Relaxed structures from a DFT study of the reaction NH3(g) + CH3* → NH2* + CH4(g) (exchange with a surface group; the molecule's H atom bonds to the surface group's C atom, and the rest of the molecule stays on the surface) at a surface Sc atom next to Ga on otherwise H-covered GaN(0001)

They can include metastable forms and reference structures, such as a clean host or a free molecule. Learned potentials proposed many of the starting structures, and made any amorphous part.

A slab (B3CF9Ga47H20N48Sc), relaxed in r2SCAN+rVV10 with the first 45 atoms held:
129
Lattice="11.0051 0 0 -5.5026 9.5307 0 0 0 27.5" pbc="T T F"
F 3.091 1.156 6
F 8.459 2.099 6
F -0.544 3.099 6
F -2.412 4.332 6
F 2.956 5.276 6
F 4.958 6.276 6
F 3.091 7.509 6
F -2.546 8.453 6
F -0.544 9.453 6
B 3.668 0 6.457
B -1.834 3.177 6.457
B 3.668 6.354 6.457
H 9.171 0 6.987
H 0.917 1.588 6.987
H 6.42 1.588 6.987
H 3.668 3.177 6.987
H 0.917 4.765 6.987
H 6.42 4.765 6.987
H -1.834 6.354 6.987
H -4.585 7.942 6.987
H 0.917 7.942 6.987
N 3.668 0 7.997
N 9.171 0 7.997
N 0.917 1.588 7.997
N 6.42 1.588 7.997
N -1.834 3.177 7.997
N 3.668 3.177 7.997
N 0.917 4.765 7.997
N 6.42 4.765 7.997
N -1.834 6.354 7.997
N 3.668 6.354 7.997
N -4.585 7.942 7.997
N 0.917 7.942 7.997
Ga 1.834 0 8.635
Ga 7.337 0 8.635
Ga -0.917 1.588 8.635
Ga 4.586 1.588 8.635
Ga 1.834 3.177 8.635
Ga 7.337 3.177 8.635
Ga -0.917 4.765 8.635
Ga 4.585 4.765 8.635
Ga -3.668 6.354 8.635
Ga 1.834 6.354 8.635
Ga -0.917 7.942 8.635
Ga 4.585 7.942 8.635
N 1.83 0 10.579
N 7.336 0 10.564
N -0.913 1.585 10.578
N 4.585 1.595 10.583
N 1.837 3.177 10.569
N 7.331 3.177 10.579
N -0.914 4.769 10.578
N 4.586 4.759 10.583
N 1.83 6.353 10.579
N 7.336 6.354 10.564
N -0.915 7.939 10.578
N 4.587 7.945 10.578
Ga 3.669 0 11.224
Ga 9.17 0.001 11.22
Ga 0.919 1.59 11.227
Ga 6.418 1.587 11.226
Ga -1.834 3.177 11.22
Ga 3.667 3.177 11.243
Ga 0.919 4.764 11.227
Ga 6.419 4.767 11.225
Ga -1.836 6.354 11.22
Ga 3.668 6.354 11.224
Ga -4.585 7.942 11.223
Ga 0.918 7.943 11.223
N 9.164 0.001 13.153
N 0.92 1.593 13.163
N 6.423 1.58 13.161
N -1.835 3.177 13.183
N 3.662 3.177 13.191
N 0.92 4.761 13.163
N 6.424 4.773 13.16
N -1.841 6.353 13.153
N 3.668 6.358 13.187
N -4.581 7.938 13.158
N 0.922 7.946 13.158
N -1.834 9.527 13.188
Ga 1.808 0 13.804
Ga 4.605 1.599 13.821
Ga 10.098 1.564 13.799
Ga 7.308 3.177 13.798
Ga -0.907 4.79 13.799
Ga 4.605 4.756 13.818
Ga -3.666 6.357 13.848
Ga 1.808 6.353 13.805
Ga -0.901 7.913 13.799
Ga 4.601 7.972 13.799
Ga 1.837 9.528 13.849
Ga 1.82 3.177 13.872
N 1.813 0.001 15.764
N 4.641 1.532 15.777
N 10.078 1.563 15.755
N 1.757 3.177 15.779
N 7.308 3.177 15.753
N -0.928 4.791 15.754
N 4.641 4.822 15.773
N -3.653 6.372 15.756
N 1.813 6.352 15.765
N -0.896 7.895 15.755
N 4.607 7.99 15.755
N 1.85 9.512 15.756
Ga 9.165 3.177 16.031
Ga 3.672 6.394 16.044
Ga -1.831 9.49 16.043
Ga 9.148 0 16.523
Ga 6.469 1.543 16.517
Ga 0.89 1.595 16.52
Ga 0.889 4.759 16.522
Ga 6.469 4.811 16.516
Ga -1.857 6.354 16.523
Ga -4.572 7.924 16.517
Ga 0.93 7.96 16.518
Sc 3.658 3.18 16.645
H 0.855 1.536 18.065
H 6.485 1.597 18.063
H 0.849 4.816 18.067
H 6.483 4.756 18.062
H -1.83 6.358 18.069
H 0.91 7.947 18.065
H 6.413 7.938 18.064
H 3.673 9.527 18.069
C 3.632 3.219 18.834
H 4.65 3.17 19.239
H 3.169 4.132 19.23
H 3.068 2.382 19.264

A slab (B3CF9Ga47H23N49Sc), relaxed in r2SCAN+rVV10 with the first 45 atoms held:
133
Lattice="11.0051 0 0 -5.5026 9.5307 0 0 0 27.5" pbc="T T F"
F 3.091 1.156 6
F 8.459 2.099 6
F -0.544 3.099 6
F -2.412 4.332 6
F 2.956 5.276 6
F 4.958 6.276 6
F 3.091 7.509 6
F -2.546 8.453 6
F -0.544 9.453 6
B 3.668 0 6.457
B -1.834 3.177 6.457
B 3.668 6.354 6.457
H 9.171 0 6.987
H 0.917 1.588 6.987
H 6.42 1.588 6.987
H 3.668 3.177 6.987
H 0.917 4.765 6.987
H 6.42 4.765 6.987
H -1.834 6.354 6.987
H -4.585 7.942 6.987
H 0.917 7.942 6.987
N 3.668 0 7.997
N 9.171 0 7.997
N 0.917 1.588 7.997
N 6.42 1.588 7.997
N -1.834 3.177 7.997
N 3.668 3.177 7.997
N 0.917 4.765 7.997
N 6.42 4.765 7.997
N -1.834 6.354 7.997
N 3.668 6.354 7.997
N -4.585 7.942 7.997
N 0.917 7.942 7.997
Ga 1.834 0 8.635
Ga 7.337 0 8.635
Ga -0.917 1.588 8.635
Ga 4.586 1.588 8.635
Ga 1.834 3.177 8.635
Ga 7.337 3.177 8.635
Ga -0.917 4.765 8.635
Ga 4.585 4.765 8.635
Ga -3.668 6.354 8.635
Ga 1.834 6.354 8.635
Ga -0.917 7.942 8.635
Ga 4.585 7.942 8.635
N 1.83 0 10.575
N 7.335 0 10.565
N -0.913 1.586 10.579
N 4.586 1.596 10.578
N 1.838 3.176 10.57
N 7.332 3.176 10.581
N -0.914 4.769 10.58
N 4.585 4.759 10.584
N -3.668 6.354 10.565
N 1.83 6.353 10.58
N -0.915 7.939 10.574
N 4.588 7.945 10.579
Ga 3.669 0.001 11.22
Ga 9.169 0.001 11.218
Ga 0.921 1.587 11.228
Ga 6.415 1.587 11.228
Ga -1.834 3.177 11.221
Ga 3.668 3.173 11.245
Ga 0.919 4.763 11.225
Ga 6.42 4.767 11.223
Ga -1.834 6.357 11.224
Ga 3.668 6.354 11.223
Ga -4.582 7.944 11.225
Ga 0.914 7.943 11.225
N 9.164 0.001 13.153
N 0.923 1.588 13.164
N 6.417 1.579 13.164
N -1.835 3.177 13.188
N 3.664 3.17 13.192
N 0.919 4.76 13.163
N 6.424 4.772 13.161
N -1.839 6.359 13.157
N 3.668 6.359 13.192
N -4.575 7.941 13.16
N 0.914 7.948 13.16
N -1.833 9.529 13.165
Ga 1.836 0 13.823
Ga -0.902 1.562 13.793
Ga 4.592 1.576 13.842
Ga 7.304 3.173 13.794
Ga 4.603 4.749 13.81
Ga -0.907 4.795 13.795
Ga -3.665 6.357 13.841
Ga 1.802 6.358 13.796
Ga -0.916 7.938 13.819
Ga 4.607 7.975 13.791
Ga 1.835 9.528 13.84
Ga 1.821 3.173 13.861
N -0.905 7.911 15.749
N 1.827 -0.001 15.755
N 4.627 1.53 15.775
N 10.078 1.561 15.756
N 1.76 3.173 15.774
N 7.309 3.176 15.756
N -0.923 4.79 15.76
N 4.638 4.82 15.772
N -3.654 6.366 15.755
N 1.811 6.352 15.763
N 4.607 7.991 15.755
N 1.85 9.512 15.753
Ga 9.166 3.176 16.023
Ga 3.671 6.395 16.023
Ga -1.832 9.491 16.301
Ga 9.144 0.001 16.517
Ga 6.452 1.544 16.493
Ga 0.897 1.575 16.493
Ga 0.895 4.754 16.512
Ga 6.466 4.809 16.509
Ga -1.848 6.365 16.495
Ga -4.566 7.936 16.482
Ga 0.915 7.959 16.483
Sc 3.66 3.17 16.624
H 0.88 1.515 18.049
H -4.555 7.947 18.044
H 0.881 7.965 18.045
H 6.469 1.564 18.05
H 6.452 4.748 18.061
H 0.893 4.804 18.064
H -1.834 6.387 18.053
H 3.675 9.523 18.067
N -1.857 9.468 18.339
H 3.671 0.892 18.708
H -2.703 9.012 18.678
H -1.052 8.957 18.698
C 3.632 3.158 18.851
H 3.646 4.238 19.075
H 2.73 2.783 19.35
H 4.514 2.762 19.37

A slab (B3F9Ga47H19N49Sc), relaxed in r2SCAN+rVV10 with the first 45 atoms held:
128
Lattice="11.0051 0 0 -5.5026 9.5307 0 0 0 27.5" pbc="T T F"
F 3.091 1.156 6
F 8.459 2.099 6
F -0.544 3.099 6
F -2.412 4.332 6
F 2.956 5.276 6
F 4.958 6.276 6
F 3.091 7.509 6
F -2.546 8.453 6
F -0.544 9.453 6
B 3.668 0 6.457
B -1.834 3.177 6.457
B 3.668 6.354 6.457
H 9.171 0 6.987
H 0.917 1.588 6.987
H 6.42 1.588 6.987
H 3.668 3.177 6.987
H 0.917 4.765 6.987
H 6.42 4.765 6.987
H -1.834 6.354 6.987
H -4.585 7.942 6.987
H 0.917 7.942 6.987
N 3.668 0 7.997
N 9.171 0 7.997
N 0.917 1.588 7.997
N 6.42 1.588 7.997
N -1.834 3.177 7.997
N 3.668 3.177 7.997
N 0.917 4.765 7.997
N 6.42 4.765 7.997
N -1.834 6.354 7.997
N 3.668 6.354 7.997
N -4.585 7.942 7.997
N 0.917 7.942 7.997
Ga 1.834 0 8.635
Ga 7.337 0 8.635
Ga -0.917 1.588 8.635
Ga 4.586 1.588 8.635
Ga 1.834 3.177 8.635
Ga 7.337 3.177 8.635
Ga -0.917 4.765 8.635
Ga 4.585 4.765 8.635
Ga -3.668 6.354 8.635
Ga 1.834 6.354 8.635
Ga -0.917 7.942 8.635
Ga 4.585 7.942 8.635
N -0.916 1.586 10.58
N 4.587 1.593 10.576
N 1.833 3.176 10.565
N 7.334 3.184 10.579
N -0.913 4.775 10.584
N 4.588 4.764 10.579
N -3.665 6.353 10.571
N 1.83 6.355 10.587
N -0.916 7.935 10.574
N 4.59 7.941 10.582
N -3.677 9.528 10.573
N 1.833 9.523 10.562
Ga 0.921 1.585 11.226
Ga 6.426 1.587 11.209
Ga -1.831 3.183 11.219
Ga 3.667 3.18 11.222
Ga 0.919 4.763 11.229
Ga 6.416 4.771 11.232
Ga -1.833 6.361 11.242
Ga 3.669 6.351 11.233
Ga -4.581 7.942 11.232
Ga 0.907 7.942 11.234
Ga -1.838 9.524 11.212
Ga 3.667 9.526 11.217
N 6.441 1.581 13.134
N 0.922 1.585 13.161
N -1.828 3.189 13.186
N 3.66 3.177 13.155
N 0.926 4.755 13.171
N 6.41 4.775 13.175
N 3.669 6.348 13.208
N -1.836 6.368 13.186
N -4.575 7.937 13.168
N 0.898 7.95 13.174
N -1.842 9.524 13.152
N 3.662 9.523 13.151
Ga 4.601 1.582 13.754
Ga 10.098 1.561 13.777
Ga 1.836 3.161 13.847
Ga 7.311 3.178 13.78
Ga 4.588 4.725 13.839
Ga -0.897 4.802 13.809
Ga 1.799 6.362 13.8
Ga 4.609 7.967 13.801
Ga -3.667 9.529 13.832
Ga 1.834 9.526 13.833
Ga -3.668 6.355 13.862
Ga -0.93 7.961 13.869
N 4.655 1.574 15.638
N 10.062 1.561 15.731
N 7.327 3.194 15.74
N 1.843 9.517 15.75
N 1.811 0.001 15.76
N 1.817 3.138 15.771
N 4.581 4.738 15.833
N -0.888 4.797 15.787
N -3.664 6.351 15.782
N 1.803 6.36 15.761
N -0.938 7.969 15.821
N 4.599 7.968 15.764
Ga -1.827 3.188 16.019
Ga 3.665 6.365 16.03
Ga 3.651 0.06 16.381
Ga 6.45 1.566 16.422
Ga 0.864 1.561 16.478
Ga 0.945 4.745 16.497
Ga 6.443 4.79 16.51
Ga -1.851 6.379 16.538
Ga -4.566 7.937 16.508
Ga 0.906 7.971 16.516
Ga 3.636 9.524 16.508
Sc 3.65 2.983 16.681
H 0.759 1.607 18.031
H 6.356 1.667 17.981
H 9.169 0.017 18.057
N 3.543 1.077 18.065
H 1.088 4.723 18.054
H 6.388 4.682 18.067
H -1.835 6.324 18.09
H -4.585 7.951 18.063
H 0.947 7.956 18.07
H 4.378 0.944 18.63
H 2.746 0.854 18.654
